Relaxed structures: P63/mmc Tc(10-10) on P63mc BeO(10-10)

1 cell of Tc(10-10) on 1 of BeO(10-10), with [1-210] along [1-210]; the film is strained by −0.2% and −1.6% in the plane and +1.3% along its normal. The learned potential PET-MAD placed the film on the substrate, for up to three pairs of terminations. DFT then relaxed up to 6 Å on each side of the interface, with the rest of the substrate held and the rest of the film rigid, and the same atoms of each slab alone.

The interface (Be14O14Tc10), relaxed in r2SCAN+rVV10:
38
Lattice="2.6887 0 0 0 4.3662 0 0 0 40.32" pbc="T T F"
O 2.688 2.743 6.752
Be 2.687 4.226 6.975
Be 1.344 2.197 7.386
O 1.342 0.538 7.452
O 1.343 2.722 9.045
Be 1.344 4.351 9.076
O 0 0.537 9.803
Be 2.688 2.193 9.796
Be 0 0 11.358
O 0 2.716 11.358
O 1.344 0.533 12.134
Be 1.344 2.183 12.134
Be 1.344 0 13.686
O 1.344 2.716 13.686
O 0 0.533 14.462
Be 0 2.183 14.462
Be 0 0 16.015
O 0 2.716 16.015
O 1.344 0.533 16.791
Be 1.344 2.183 16.791
Be 1.345 0.001 18.34
O 1.344 2.716 18.35
O 0 0.532 19.105
Be 0 2.178 19.122
Be 0 0.005 20.669
O 0 2.73 20.697
O 1.345 0.572 21.363
Be 1.345 2.165 21.445
Tc 1.342 0.172 23.451
Tc 0.002 2.424 24.241
Tc 2.685 0.186 25.762
Tc 1.343 2.389 26.578
Tc 1.343 0.193 28.154
Tc 2.688 2.38 28.962
Tc 2.686 0.194 30.565
Tc 1.341 2.379 31.392
Tc 1.347 0.194 32.931
Tc 2.684 2.378 33.642

The strained slab of P63/mmc Tc(10-10) alone (Tc10), relaxed in r2SCAN+rVV10:
10
Lattice="2.6887 0 0 0 4.3662 0 0 0 24" pbc="T T F"
Tc 1.337 0.237 7.004
Tc 2.686 2.421 7.642
Tc 2.68 0.237 9.217
Tc 1.338 2.42 10.008
Tc 1.337 0.237 11.612
Tc 2.682 2.421 12.4
Tc 2.68 0.235 14.002
Tc 1.335 2.42 14.83
Tc 1.341 0.235 16.369
Tc 2.679 2.42 17.08
